Relaxed structures from a DFT study of H at the asymmetric 52.2° grain boundary (3 -4 0)/(2 -11 10) (Σ75) in CsCl-type NiAl

They can include metastable forms and reference structures, such as a clean host or a free molecule. Learned potentials proposed many of the starting structures, and made any amorphous part.

A form of the boundary (155 Al, 8 H and 155 Ni atoms), relaxed in r2SCAN:
318
Lattice="8.5913 0 0.0045 -2.8638 14.3188 0.0041 0.8956 -5.9839 30.3366" pbc="T T T"
Al 0 0 0
Al 2.88 0.015 0
Ni -1.429 12.325 0.16
Ni 1.435 12.307 0.155
Ni 4.301 12.297 0.16
Al -0.006 10.304 0.44
Al 2.881 10.293 0.463
Al 5.733 10.3 0.45
Ni -1.431 8.285 0.827
Ni 1.413 8.283 0.829
Ni 4.314 8.282 0.84
Al -0.018 6.29 1.168
Al 2.852 6.304 1.166
Al 5.74 6.293 1.188
Ni 4.26 4.317 1.519
Ni 7.175 4.291 1.54
Ni 1.429 4.302 1.576
Al -0.005 2.291 1.837
Al 2.869 2.3 1.839
Al 5.727 2.3 1.849
Ni 1.441 0.304 2.063
Ni 4.306 0.289 2.059
Ni 7.163 0.293 2.071
Al 0 12.603 2.187
Al 2.872 12.586 2.169
Al 5.754 12.597 2.187
Ni -1.418 10.58 2.422
Ni 1.401 10.581 2.406
Ni 4.34 10.561 2.429
Al -0.028 8.589 2.816
Al 2.841 8.595 2.796
Al 5.77 8.573 2.837
Ni 1.379 6.62 3.142
Ni 4.286 6.608 3.159
Ni 7.186 6.559 3.235
Al 5.677 4.584 3.454
Al 0.029 4.571 3.565
Al 2.806 4.598 3.583
Ni 1.431 2.54 3.859
Ni 4.267 2.618 3.891
Ni 7.199 2.589 3.906
Al -0.008 0.586 4.107
Al 2.907 0.595 4.113
Al 5.741 0.61 4.106
Ni 4.318 12.858 4.136
Ni -1.386 12.928 4.228
Ni 1.445 12.891 4.168
Al 2.855 10.844 4.332
Al 0.002 10.894 4.422
Al 5.812 10.866 4.419
Ni 1.323 8.847 4.822
Ni 4.307 8.879 4.758
Ni -1.326 8.869 4.922
Al 2.808 6.941 5.058
Al 5.714 6.943 5.191
Al -0.012 6.776 5.281
Ni 6.991 4.836 5.359
Ni 4.287 4.914 5.475
Al 2.928 2.8 5.932
Al 5.726 2.837 5.874
Al 0.112 2.96 5.989
Al 5.802 -1.197 6.107
Ni 1.416 0.883 6.106
Al 8.561 -1.198 6.158
Ni 7.205 0.886 6.239
Ni 1.522 11.104 6.243
Ni 4.271 11.104 6.204
Al 2.971 -1.117 6.271
Ni 4.413 0.88 6.296
Ni -1.338 11.237 6.398
Al 2.833 9.132 6.704
Al 5.707 9.168 6.745
H 7.401 4.197 6.785
Al 2.199 5.172 6.895
Ni 3.897 6.949 7.155
Ni -0.128 5.231 7.269
Ni 1.253 7.397 7.255
Ni -1.308 7.492 7.318
Al 5.748 5.449 7.367
Al 0.035 9.556 7.419
H 6.036 3.185 8.123
Ni 1.81 3.129 8.151
Al 3.091 11.395 8.202
Ni 7.378 -0.942 8.303
Ni 2.7 0.413 8.346
Al 0.276 1.046 8.32
Ni 5.554 10.921 8.253
Ni 0.683 11.966 8.323
Al 1.298 -1.582 8.382
Al 5.023 -0.257 8.435
H 4.347 7.865 8.358
Al 4.141 2.371 8.602
Ni 6.516 1.713 8.68
H 2.982 9.526 8.685
Al -0.453 3.619 8.996
Al 3.489 4.965 9.173
Ni 1.175 5.656 9.233
Ni 5.752 4.195 9.335
Al -1.217 6.21 9.349
Al 2.554 7.673 9.346
Ni 5.057 6.873 9.398
Ni 0.11 8.254 9.539
Al 6.316 8.996 9.525
Ni 3.84 9.812 9.945
Al 1.312 10.357 9.977
Ni -1.078 11.07 10.084
Ni 5.535 -1.866 10.278
Al 3.18 -1.172 10.342
Al 5.113 11.877 10.278
Ni 0.811 -0.43 10.406
Al 7.023 0.115 10.52
Al 2.298 1.489 10.526
Ni 4.635 0.807 10.56
Ni -0.044 2.051 10.787
Al 6.2 2.645 11.014
Ni 3.861 3.368 11.017
Al 1.471 4.043 10.986
Ni -0.917 4.638 11.198
Al 5.291 5.387 11.339
Ni 2.891 6.043 11.276
Al 0.539 6.696 11.395
Ni 6.745 7.387 11.419
Al 4.353 8.038 11.563
Ni 1.966 8.698 11.61
Al -0.479 9.389 11.754
Ni 5.711 10.089 11.853
Al 3.275 10.795 12.068
Ni 0.849 11.48 12.123
Al 1.341 -2.157 12.225
Ni 7.536 -1.478 12.418
Al 5.156 -0.845 12.451
Ni 2.787 -0.146 12.489
Al 0.424 0.477 12.642
Ni 6.645 1.095 12.815
Al 4.267 1.78 12.831
Ni 1.913 2.456 12.796
Al -0.482 3.083 13.014
Ni 5.723 3.766 13.164
Al 3.333 4.456 13.161
Ni 0.937 5.083 13.21
Al 7.162 5.789 13.331
Ni 4.766 6.455 13.457
Al 2.394 7.113 13.485
Ni 0.006 7.79 13.538
Al 6.207 8.46 13.659
Ni 3.824 9.116 13.794
Al 1.423 9.794 13.86
Ni -0.98 10.493 13.952
Al 5.216 11.143 14.118
Ni 5.671 -2.496 14.26
Al 3.287 -1.809 14.329
Ni 0.894 -1.158 14.46
Al 7.109 -0.507 14.611
Ni 4.735 0.18 14.657
Al 2.347 0.846 14.71
Ni -0.039 1.488 14.844
Al 6.173 2.166 14.97
Ni 3.801 2.847 14.998
Al 1.415 3.486 15.039
Ni -0.976 4.173 15.169
Al 5.224 4.861 15.299
Ni 2.838 5.5 15.34
Al 0.466 6.18 15.369
Ni 6.678 6.859 15.495
Al 4.292 7.501 15.628
Ni 1.904 8.167 15.682
Al -0.47 8.853 15.727
Ni 5.745 9.505 15.879
Al 3.352 10.156 16.009
Ni 0.968 10.843 16.078
Al 1.424 -2.796 16.22
Ni 7.619 -2.147 16.386
Al 5.216 -1.447 16.478
Ni 2.815 -0.769 16.544
Al 0.432 -0.113 16.679
Ni 6.633 0.557 16.801
Al 4.245 1.234 16.854
Ni 1.873 1.892 16.882
Al -0.522 2.558 17.007
Ni 5.702 3.264 17.128
Al 3.306 3.891 17.177
Ni 0.916 4.581 17.175
Al 7.121 5.264 17.325
Ni 4.726 5.891 17.542
Al 2.372 6.567 17.507
Ni -0.006 7.252 17.523
Al 6.215 7.87 17.697
Ni 3.852 8.493 17.849
Al 1.483 9.192 17.888
Ni -0.896 9.825 17.92
Al 5.298 10.504 18.113
Ni 5.79 -3.133 18.215
Al 3.364 -2.448 18.27
Ni 0.928 -1.742 18.485
Al 7.118 -1.042 18.584
Ni 4.673 -0.352 18.729
Al 2.286 0.308 18.775
Ni -0.106 0.96 18.919
Al 6.101 1.651 18.943
Al 1.348 2.96 19
Ni 3.749 2.304 19.062
Ni 7.556 3.708 19.141
Ni 2.778 4.979 19.322
Al 0.439 5.702 19.324
Al 5.169 4.304 19.352
Ni 6.683 6.296 19.552
Al 4.341 6.857 19.812
Ni 2.004 7.54 19.778
Al -0.383 8.231 19.819
Ni 5.828 8.777 19.932
Al 3.459 9.519 19.996
Al 1.526 -3.53 20.06
Ni 1.104 10.212 20.061
Ni 7.717 -2.723 20.255
Al 5.327 -2.01 20.361
Ni 2.799 -1.465 20.393
Al 0.323 -0.649 20.813
Ni 6.529 0.093 20.799
Ni 1.582 1.474 20.94
Al 4.085 0.674 20.993
Al 7.856 2.137 20.989
Ni 0.887 4.151 21.004
Ni 5.464 2.691 21.106
Al 3.15 3.382 21.165
Al 7.092 4.728 21.343
H 3.657 -1.18 21.653
Al 2.498 5.976 21.737
Ni 0.123 6.633 21.659
Al 1.616 8.604 21.903
Ni 5.957 -3.619 22.015
H 2.292 0.482 21.981
Al 6.363 7.301 22.018
Ni 3.939 7.934 21.993
Ni -0.739 9.289 22.036
Al 5.341 9.929 21.957
Al 3.548 -3.048 22.136
Ni 1.085 -2.574 22.085
H 0.604 5.161 22.216
Ni 4.829 5.217 22.187
Al 6.604 -1.209 22.92
Ni 7.947 0.855 23.02
Al 0.892 2.898 22.971
Ni 5.387 0.95 23.084
Ni 6.767 3.116 23.07
Ni 2.742 1.398 23.183
Al 4.44 3.175 23.444
Al 0.932 -0.821 23.594
Al 3.806 -0.785 23.634
H -0.762 4.15 23.554
Ni 7.977 -2.89 23.94
Ni 2.226 7.467 24.043
Ni 2.368 -2.757 24.135
Ni 5.117 -2.757 24.095
Ni -0.566 7.461 24.1
Al 3.668 9.464 24.068
Al 3.701 -4.774 24.227
Ni 5.224 7.464 24.232
Al -1.922 9.545 24.18
Al 6.527 5.387 24.349
Al 3.711 5.547 24.406
Al 0.913 5.51 24.464
Ni 2.352 3.433 24.864
Ni -0.352 3.511 24.979
Al 0.925 1.404 25.148
Al 6.651 1.57 25.057
Al 3.831 1.406 25.28
Ni 7.965 -0.522 25.417
Ni 5.316 -0.5 25.516
Ni 2.332 -0.533 25.581
Al 0.827 -2.519 25.92
Al 6.637 -2.547 25.916
Al 3.784 -2.497 26.006
Ni 8.025 -4.581 26.111
Ni 2.321 -4.511 26.203
Ni 5.194 -4.544 26.171
Al 0.898 7.737 26.233
Al 3.733 7.752 26.226
Al 6.647 7.761 26.231
Ni 2.373 5.729 26.448
Ni -0.56 5.758 26.432
Ni 5.208 5.807 26.479
Al 3.833 3.749 26.755
Al 6.61 3.776 26.774
Al 0.962 3.763 26.884
Ni -0.547 1.788 27.104
Ni 2.353 1.739 27.179
Ni 5.26 1.727 27.197
Al 0.869 -0.226 27.501
Al 3.798 -0.248 27.543
Al 6.667 -0.242 27.522
Ni 2.299 -2.214 27.91
Ni 5.238 -2.234 27.932
Ni 8.057 -2.233 27.916
Al 0.885 -4.25 28.152
Al 6.639 -4.256 28.152
Al 3.767 -4.239 28.169
Ni 5.198 8.043 28.275
Ni -0.524 8.054 28.268
Ni 2.333 8.058 28.279
Al 0.912 6.047 28.489
Al 3.77 6.047 28.499
Al 6.644 6.056 28.502
Ni 2.379 4.03 28.82
Ni 5.21 4.045 28.763
Ni -0.536 4.056 28.798
Al 3.787 2.043 29.172
Al 0.899 2.054 29.15
Al 6.657 2.057 29.171
Ni 2.325 0.065 29.498
Ni 5.226 0.064 29.51
Ni 8.07 0.062 29.511
Al 0.906 -1.954 29.888
Al 6.645 -1.957 29.899
Al 3.758 -1.946 29.875
Ni 2.338 -3.951 30.179
Ni 5.204 -3.96 30.184
Ni 8.068 -3.978 30.178
Al 3.759 8.332 30.338

The guest in the perfect crystal (72 Al, 1 H and 72 Ni atoms), relaxed in r2SCAN:
145
Lattice="12.8071 0 0 6.4036 11.455 0 2.5614 -5.7275 11.5264" pbc="T T T"
Ni 6.393 0.016 0.003
Ni 6.401 2.873 0.003
Ni 12.806 2.87 0.001
Ni 12.797 5.725 0.002
Ni 6.397 8.6 0.009
Ni 12.795 8.597 0.003
Al 1.923 1.444 0.64
Al 8.324 1.44 0.641
Al 8.327 4.298 0.641
Al 14.727 4.302 0.64
Al 8.324 7.168 0.643
Al 14.705 7.151 0.634
Al 8.325 10.031 0.642
Al 14.705 10.045 0.635
Ni 16.587 8.599 1.159
Ni 3.84 0.01 1.284
Ni 10.247 -0.001 1.284
Ni 3.841 2.875 1.283
Ni 10.247 2.867 1.282
Ni 10.244 5.733 1.282
Ni 16.65 5.743 1.286
Ni 10.243 8.599 1.283
Al 5.759 1.445 1.923
Al 12.166 1.44 1.923
Al 5.762 4.303 1.925
Al 12.163 4.297 1.922
Al 5.787 7.14 1.912
Al 12.165 7.167 1.923
Al 12.165 10.03 1.924
Al 18.594 10.058 1.912
Ni 1.295 0.02 2.564
Ni 7.671 0.02 2.563
Ni 7.685 2.871 2.564
Ni 14.088 2.871 2.564
Ni 7.699 5.723 2.564
Ni 14.074 5.722 2.563
Ni 7.677 8.6 2.563
Ni 14.096 8.598 2.564
H 17.29 8.599 2.564
Al 3.204 -1.424 3.204
Al 9.582 -1.398 3.215
Al 3.207 1.445 3.205
Al 9.607 1.439 3.203
Al 9.61 4.298 3.204
Al 16.01 4.303 3.205
Al 15.985 7.14 3.215
Al 9.608 7.167 3.203
Ni 5.125 0.01 3.845
Ni 11.526 0 3.841
Ni 5.122 2.875 3.845
Ni 11.528 2.867 3.844
Ni 11.529 5.733 3.843
Ni 17.929 5.743 3.843
Ni 11.529 8.599 3.845
Ni 17.993 8.598 3.968
Al 7.045 -1.425 4.485
Al 13.471 -1.408 4.493
Al 7.042 1.444 4.486
Al 13.449 1.44 4.487
Al 7.045 4.302 4.486
Al 13.446 4.299 4.487
Al 7.067 7.152 4.492
Al 13.448 7.166 4.485
Ni 2.572 0.017 5.126
Ni 8.959 0.019 5.134
Ni 8.968 2.87 5.125
Ni 15.37 2.873 5.127
Ni 8.976 5.727 5.124
Ni 15.362 5.722 5.135
Ni 8.977 8.6 5.124
Ni 15.375 8.597 5.118
Al 4.487 -1.421 5.765
Al 10.881 -1.409 5.787
Al 4.487 1.444 5.77
Al 10.889 1.439 5.766
Al 10.891 4.3 5.766
Al 17.291 4.301 5.769
Al 10.891 7.165 5.764
Al 17.284 7.151 5.787
Ni 6.405 -2.857 6.404
Ni 12.813 -2.855 6.412
Ni 6.408 0.009 6.405
Ni 12.81 0.016 6.411
Ni 6.408 2.872 6.409
Ni 12.808 2.871 6.408
Ni 6.408 5.728 6.409
Ni 12.811 5.733 6.408
Al 8.326 -1.428 7.044
Al 14.733 -1.42 7.044
Al 8.326 1.443 7.048
Al 14.733 1.442 7.05
Al 8.33 4.302 7.045
Al 8.33 7.166 7.041
Al 14.728 7.166 7.047
Al 14.729 4.298 7.054
Ni 3.844 -2.855 7.679
Ni 10.241 -2.858 7.691
Ni 10.243 0.013 7.694
Ni 16.653 0.008 7.688
Ni 10.25 2.871 7.687
Ni 16.657 2.871 7.703
Ni 10.249 5.734 7.685
Ni 16.647 5.73 7.697
Al 5.763 -1.426 8.324
Al 12.164 -1.422 8.328
Al 5.766 1.437 8.326
Al 12.167 1.441 8.33
Al 12.168 4.303 8.328
Al 18.572 4.304 8.327
Al 12.166 7.167 8.325
Al 18.569 7.166 8.326
Ni 7.681 -2.856 8.967
Ni 14.08 -2.857 8.95
Ni 7.688 0.002 8.959
Ni 14.085 0.007 8.966
Ni 7.689 2.873 8.962
Ni 14.086 2.87 8.975
Ni 7.687 5.74 8.956
Ni 14.086 5.736 8.969
Al 3.201 -4.283 9.6
Al 9.601 -4.287 9.609
Al 9.604 -1.428 9.605
Al 16.005 -1.427 9.604
Al 9.605 1.443 9.61
Al 16.005 1.435 9.609
Al 9.606 4.304 9.607
Al 16.004 4.304 9.613
Ni 5.122 -2.855 10.246
Ni 11.523 -2.857 10.244
Ni 5.12 -0.001 10.242
Ni 11.522 0.006 10.248
Ni 11.525 2.872 10.249
Ni 17.925 2.87 10.241
Ni 11.523 5.737 10.246
Ni 17.926 5.742 10.245
Al 7.039 -4.285 10.888
Al 13.446 -4.286 10.884
Al 7.042 -1.424 10.888
Al 13.444 -1.429 10.884
Al 7.049 1.424 10.867
Al 13.443 1.436 10.889
Al 13.443 4.305 10.889
Al 19.857 4.319 10.866
Ni 2.569 -5.707 11.518
Ni 8.971 -0.004 11.519

The boundary with its guests taken out again (155 Al and 155 Ni atoms), relaxed in r2SCAN:
310
Lattice="8.5913 0 0.0022 -2.8638 14.3188 0.0003 0.9981 -5.9779 30.1648" pbc="T T T"
Al 0 0 0
Al 2.875 0.008 0.005
Ni -1.427 12.324 0.129
Ni 1.434 12.298 0.116
Ni 4.302 12.293 0.128
Al -0.01 10.3 0.42
Al 2.884 10.29 0.443
Al 5.734 10.297 0.433
Ni -1.431 8.276 0.844
Ni 1.412 8.285 0.829
Ni 4.313 8.28 0.839
Al -0.013 6.289 1.166
Al 2.847 6.303 1.166
Al 5.737 6.295 1.183
Ni 4.26 4.323 1.538
Ni 1.428 4.293 1.602
Ni 7.176 4.295 1.563
Al -0.012 2.296 1.866
Al 2.881 2.309 1.882
Al 5.728 2.31 1.881
Ni 1.447 0.314 2.068
Ni 4.315 0.296 2.057
Ni 7.155 0.289 2.059
Al 2.873 12.58 2.138
Al 0.003 12.603 2.159
Al 5.759 12.596 2.164
Ni -1.417 10.581 2.405
Ni 1.4 10.584 2.376
Ni 4.342 10.56 2.415
Al -0.021 8.593 2.83
Al 2.834 8.596 2.791
Al 5.762 8.578 2.84
Ni 1.384 6.621 3.146
Ni 4.268 6.61 3.155
Ni 7.181 6.573 3.208
Al 5.673 4.603 3.466
Al 0.031 4.577 3.582
Al 2.805 4.588 3.606
Ni 1.419 2.541 3.883
Ni 4.339 2.637 3.991
Ni 7.167 2.614 3.962
Al -0.018 0.59 4.091
Al 2.925 0.617 4.11
Al 5.752 0.62 4.114
Ni 1.452 12.894 4.13
Ni 4.313 12.86 4.103
Ni -1.371 12.936 4.199
Al 2.847 10.843 4.304
Al 0.012 10.893 4.391
Al 5.818 10.864 4.406
Ni 4.28 8.883 4.758
Ni -1.335 8.878 4.937
Ni 1.339 8.85 4.86
Al 2.809 6.949 5.074
Al 5.697 6.943 5.174
Ni 7.002 4.865 5.338
Al -0.028 6.786 5.258
Ni 4.275 4.899 5.475
Al 2.919 2.775 5.963
Al 0.068 3.02 6.037
Ni 1.384 0.881 6.064
Al 5.818 2.908 6.137
Al 2.942 13.108 6.082
Al 5.702 13.095 6.124
Al 2.993 -1.096 6.229
Ni 7.224 0.862 6.213
Ni 1.528 11.09 6.216
Ni 4.26 11.091 6.158
Ni 4.472 0.904 6.278
Ni -1.303 11.246 6.358
Al 2.856 9.132 6.818
Al 5.638 9.111 6.773
Al 2.146 5.156 6.858
Ni -0.18 5.233 7.23
Ni 3.878 6.928 7.173
Ni 1.236 7.396 7.217
Al 5.78 5.452 7.323
Ni -1.341 7.483 7.296
Al 0.009 9.544 7.364
Ni 1.826 3.13 8.209
Ni 5.588 10.948 8.164
Al 3.132 11.4 8.171
Al 1.338 -1.561 8.325
Ni 7.401 -0.941 8.263
Ni 2.736 0.452 8.275
Al 0.301 1.035 8.279
Ni 0.718 11.991 8.268
Al 5.051 -0.257 8.394
Al 4.218 2.409 8.541
Ni 6.537 1.698 8.581
Al -0.5 3.599 8.879
Al 3.542 5.021 9.069
Ni 5.787 4.19 9.237
Ni 1.188 5.663 9.175
Al -1.207 6.206 9.306
Ni 5.091 6.948 9.328
Al 2.61 7.681 9.26
Ni 0.139 8.233 9.472
Al 6.359 9.006 9.459
Ni 3.918 9.71 9.743
Al 1.412 10.301 9.841
Ni -1.001 11.047 9.983
Ni 5.578 -1.86 10.233
Al 5.158 11.846 10.2
Al 3.221 -1.168 10.278
Ni 0.851 -0.432 10.344
Al 7.064 0.119 10.444
Ni 4.671 0.81 10.518
Al 2.345 1.493 10.461
Ni 0.01 2.06 10.681
Al 6.237 2.645 10.898
Ni 3.887 3.388 10.924
Al 1.502 4.041 10.891
Ni -0.881 4.634 11.12
Al 5.333 5.4 11.226
Ni 2.934 6.041 11.203
Al 0.579 6.69 11.329
Ni 6.786 7.397 11.373
Al 4.398 8.049 11.475
Ni 2.014 8.686 11.522
Al -0.415 9.387 11.669
Ni 5.782 10.084 11.781
Al 3.34 10.752 11.939
Ni 0.921 11.457 12.013
Al 1.396 -2.167 12.135
Ni 7.571 -1.498 12.322
Al 5.196 -0.849 12.384
Ni 2.823 -0.144 12.415
Al 0.456 0.477 12.555
Ni 6.672 1.096 12.718
Al 4.303 1.792 12.75
Ni 1.946 2.461 12.726
Al -0.444 3.077 12.922
Ni 5.771 3.772 13.051
Al 3.377 4.456 13.074
Ni 0.975 5.072 13.135
Al 7.206 5.787 13.252
Ni 4.814 6.458 13.351
Al 2.438 7.107 13.403
Ni 0.049 7.788 13.464
Al 6.254 8.462 13.591
Ni 3.868 9.116 13.705
Al 1.474 9.791 13.776
Ni -0.924 10.491 13.862
Al 5.265 11.138 14.034
Ni 5.725 -2.513 14.167
Al 3.337 -1.815 14.236
Ni 0.945 -1.161 14.358
Al 7.152 -0.51 14.514
Ni 4.772 0.18 14.576
Al 2.389 0.848 14.631
Ni 0.004 1.489 14.747
Al 6.216 2.169 14.872
Ni 3.845 2.852 14.912
Al 1.459 3.484 14.966
Ni -0.929 4.171 15.082
Al 5.274 4.859 15.199
Ni 2.888 5.491 15.253
Al 0.517 6.174 15.293
Ni 6.729 6.854 15.418
Al 4.344 7.495 15.534
Ni 1.962 8.163 15.589
Al -0.419 8.853 15.651
Ni 5.788 9.504 15.807
Al 3.396 10.158 15.929
Ni 1.008 10.856 15.998
Al 1.468 -2.795 16.131
Ni 7.657 -2.148 16.302
Al 5.26 -1.448 16.389
Ni 2.865 -0.773 16.46
Al 0.479 -0.119 16.574
Ni 6.685 0.555 16.701
Al 4.295 1.236 16.762
Ni 1.919 1.885 16.814
Al -0.473 2.556 16.913
Ni 5.758 3.271 17.03
Al 3.357 3.887 17.091
Ni 0.962 4.571 17.114
Al 7.177 5.266 17.243
Ni 4.787 5.882 17.439
Al 2.43 6.551 17.415
Ni 0.062 7.247 17.447
Al 6.278 7.866 17.61
Ni 3.91 8.487 17.75
Al 1.537 9.192 17.781
Ni -0.838 9.841 17.843
Al 5.337 10.51 18.03
Ni 5.812 -3.114 18.152
Al 3.393 -2.409 18.226
Ni 0.951 -1.741 18.384
Al 7.148 -1.044 18.496
Ni 4.719 -0.343 18.643
Al 2.335 0.294 18.69
Ni -0.053 0.946 18.792
Al 6.154 1.653 18.836
Al 1.4 2.943 18.939
Ni 3.799 2.302 18.962
Ni 7.615 3.709 19.045
Ni 2.846 4.955 19.241
Al 5.231 4.302 19.273
Al 0.496 5.698 19.267
Ni 6.724 6.283 19.484
Ni 2.062 7.533 19.647
Al 4.389 6.85 19.704
Al -0.331 8.224 19.721
Ni 5.882 8.775 19.82
Al 3.512 9.511 19.887
Ni 1.155 10.203 19.932
Al 1.575 -3.503 19.965
Ni 7.734 -2.704 20.182
Al 5.322 -1.958 20.324
Ni 2.815 -1.367 20.422
Al 0.374 -0.663 20.706
Ni 6.594 0.11 20.693
Ni 1.642 1.395 20.837
Al 4.123 0.662 20.905
Al 7.94 2.137 20.859
Ni 0.946 4.153 20.928
Ni 5.545 2.68 20.99
Al 3.191 3.322 21.096
Al 7.233 4.744 21.286
Al 2.515 5.934 21.624
Ni 0.197 6.645 21.584
Al 1.683 8.6 21.771
Al 5.395 9.904 21.84
Ni 6.015 -3.648 21.897
Al 6.432 7.308 21.886
Ni 3.997 7.891 21.89
Ni -0.668 9.284 21.902
Al 3.602 -3.057 21.994
Ni 1.145 -2.605 22.001
Ni 4.908 5.213 21.956
Al 6.724 -1.201 22.801
Al 0.953 2.891 22.842
Ni 5.498 0.947 22.948
Ni 8.074 0.86 22.869
Ni 6.913 3.11 22.935
Ni 2.855 1.415 22.992
Al 3.877 -0.789 23.347
Al 4.587 3.187 23.307
Al 1.095 -0.768 23.392
Ni 8.036 -2.903 23.807
Ni 5.205 -2.747 23.948
Ni 2.261 7.439 23.887
Al 3.74 9.439 23.936
Al 1.031 -4.752 24.041
Ni 2.473 -2.748 24.006
Al 0.915 5.435 24.028
Ni -0.491 7.481 23.952
Al 3.791 -4.765 24.083
Al 6.665 5.323 24.128
Ni 5.349 7.462 24.101
Al 3.814 5.568 24.202
Ni 2.458 3.444 24.69
Ni -0.269 3.478 24.827
Al 6.761 1.557 24.907
Al 1.036 1.4 24.991
Al 3.924 1.394 25.091
Ni 8.069 -0.535 25.228
Ni 5.394 -0.507 25.305
Ni 2.453 -0.54 25.407
Al 6.721 -2.55 25.774
Al 0.915 -2.521 25.759
Al 3.886 -2.5 25.861
Ni 5.281 -4.551 26.035
Ni 8.104 -4.593 25.966
Ni 2.42 -4.517 26.062
Al 0.981 7.723 26.051
Al 3.808 7.726 26.055
Al 6.752 7.753 26.074
Ni -0.434 5.729 26.203
Ni 2.394 5.706 26.174
Ni 5.314 5.802 26.282
Al 3.928 3.755 26.559
Al 6.702 3.766 26.583
Al 1.06 3.74 26.699
Ni 2.465 1.733 27.01
Ni 5.349 1.722 27.019
Ni -0.447 1.77 26.956
Al 0.971 -0.235 27.325
Al 6.754 -0.25 27.335
Al 3.899 -0.253 27.374
Ni 2.391 -2.217 27.75
Ni 5.333 -2.241 27.789
Ni 8.15 -2.238 27.76
Al 0.974 -4.253 28.001
Al 6.73 -4.26 28.006
Al 3.861 -4.237 28.027
Ni 2.418 8.047 28.108
Ni 5.286 8.029 28.097
Ni -0.422 8.054 28.106
Al 1.006 6.033 28.284
Al 3.852 6.034 28.283
Al 6.746 6.047 28.299
Ni -0.443 4.048 28.602
Ni 2.473 4.02 28.627
Ni 5.305 4.05 28.563
Al 0.996 2.048 28.982
Al 3.887 2.04 28.999
Al 6.747 2.054 28.999
Ni 2.42 0.063 29.326
Ni 5.321 0.058 29.336
Ni 8.164 0.067 29.321
Al 0.999 -1.954 29.732
Al 6.744 -1.957 29.744
Al 3.849 -1.947 29.722
Ni 2.431 -3.95 30.036
Ni 5.299 -3.955 30.049
Ni 8.16 -3.981 30.036
Al 3.858 8.335 30.16
